Relaxed crystal structures

GaTeI (P21/c), relaxed in rev-vdW-DF2:
{"group": "P2_1/c", "cell": {"a": 8.067, "b": 7.341, "c": 8.018, "beta": 117.27}, "sites": [["Ga", "4e", 0.0389, 0.1967, 0.401], ["Te", "4e", 0.1756, 0.6419, 0.9259], ["I", "4e", 0.3373, 0.1173, 0.1022]]}

BaIF (P4/nmm), relaxed in rev-vdW-DF2:
{"group": "P4/nmm", "origin": 2, "cell": {"a": 4.641, "c": 7.937}, "sites": [["Ba", "2c", 0.25, 0.25, 0.171], ["F", "2a", 0.75, 0.25, 0], ["I", "2c", 0.25, 0.25, 0.6499]]}

LaOI (P4/nmm), relaxed in rev-vdW-DF2:
{"group": "P4/nmm", "origin": 2, "cell": {"a": 4.147, "c": 9.128}, "sites": [["La", "2c", 0.25, 0.25, 0.1303], ["O", "2a", 0.75, 0.25, 0], ["I", "2c", 0.25, 0.25, 0.6652]]}

PbIF (P4/nmm), relaxed in rev-vdW-DF2:
{"group": "P4/nmm", "origin": 2, "cell": {"a": 4.224, "c": 8.975}, "sites": [["Pb", "2c", 0.25, 0.25, 0.1627], ["F", "2a", 0.75, 0.25, 0], ["I", "2c", 0.25, 0.25, 0.6625]]}

PbICl (Pnma), relaxed in rev-vdW-DF2:
{"group": "Pnma", "cell": {"a": 8.159, "b": 4.623, "c": 9.621}, "sites": [["Pb", "4c", 0.2161, 0.25, 0.1186], ["Cl", "4c", 0.8597, 0.25, 0.0616], ["I", "4c", 0.4683, 0.25, 0.8304]]}

SnICl (Pnma), relaxed in rev-vdW-DF2:
{"group": "Pnma", "cell": {"a": 8.464, "b": 4.385, "c": 10.122}, "sites": [["Sn", "4c", 0.15, 0.25, 0.1475], ["Cl", "4c", 0.8542, 0.25, 0.0533], ["I", "4c", 0.4916, 0.25, 0.8309]]}

PbICl (P4/nmm), relaxed in rev-vdW-DF2:
{"group": "P4/nmm", "origin": 2, "cell": {"a": 4.683, "c": 8.373}, "sites": [["Pb", "2c", 0.25, 0.25, 0.2199], ["Cl", "2a", 0.75, 0.25, 0], ["I", "2c", 0.25, 0.25, 0.6396]]}

SnICl (Pmn21), relaxed in rev-vdW-DF2:
{"group": "Pmn2_1", "cell": {"a": 4.582, "b": 8.411, "c": 4.839}, "sites": [["Sn", "2a", 0, 0.2139, 0.08], ["Cl", "2a", 0, 0.0029, 0.4996], ["I", "2a", 0, 0.6397, 0.9599]]}

SnICl (P21/m), relaxed in rev-vdW-DF2:
{"group": "P2_1/m", "cell": {"a": 5.04, "b": 4.48, "c": 8.47, "beta": 91.27}, "sites": [["Sn", "2e", 0.8898, 0.25, 0.217], ["Cl", "2e", 0.254, 0.25, -0.0032], ["I", "2e", 0.7378, 0.25, 0.6397]]}

SnICl (Pnma), relaxed in rev-vdW-DF2:
{"group": "Pnma", "cell": {"a": 16.735, "b": 4.582, "c": 4.896}, "sites": [["Sn", "4c", 0.3572, 0.25, 0.897], ["Cl", "4c", 0.2519, 0.25, 0.3109], ["I", "4c", 0.5687, 0.25, 0.733]]}

PbIBr (P21/m), relaxed in rev-vdW-DF2:
{"group": "P2_1/m", "cell": {"a": 6.645, "b": 4.501, "c": 7.82, "beta": 89.46}, "sites": [["Pb", "2e", 0.9798, 0.25, 0.2419], ["Br", "2e", 0.2595, 0.25, -0.0695], ["I", "2e", 0.7244, 0.25, 0.6017]]}

SnIF (Pmn21), relaxed in r2SCAN+rVV10:
{"group": "Pmn2_1", "cell": {"a": 4.221, "b": 8.626, "c": 4.395}, "sites": [["Sn", "2a", 0, 0.1621, 0.075], ["F", "2a", 0, 0.0021, 0.4474], ["I", "2a", 0, 0.6649, 0.9535]]}

SnICl (P21/c), relaxed in rev-vdW-DF2:
{"group": "P2_1/c", "cell": {"a": 8.395, "b": 6.754, "c": 6.729, "beta": 91.85}, "sites": [["Sn", "4e", 0.2135, 0.0397, 0.8267], ["Cl", "4e", -0.0056, 0.2538, 0.004], ["I", "4e", 0.362, 0.0298, 0.254]]}

SnICl (P21/c), relaxed in HSE06+D3:
{"group": "P2_1/c", "cell": {"a": 8.346, "b": 6.539, "c": 6.602, "beta": 90.94}, "sites": [["Sn", "4e", 0.2166, 0.0211, 0.8339], ["Cl", "4e", -0.0025, 0.252, 0.0011], ["I", "4e", 0.3578, 0.0156, 0.2575]]}

SnIBr (P21/c), relaxed in rev-vdW-DF2:
{"group": "P2_1/c", "cell": {"a": 7.374, "b": 7.824, "c": 7.293, "beta": 97.49}, "sites": [["Sn", "4e", 0.1997, 0.0661, 0.83], ["Br", "4e", -0.0673, 0.2677, -0.0032], ["I", "4e", 0.3952, 0.0934, 0.2382]]}

SnICl (Pca21), relaxed in rev-vdW-DF2:
{"group": "Pca2_1", "cell": {"a": 6.89, "b": 8.304, "c": 6.726}, "sites": [["Sn", "4a", 0.0561, 0.2104, 0.064], ["Cl", "4a", 0.2533, -0.0075, 0.2749], ["I", "4a", 0.0386, 0.3641, 0.4972]]}
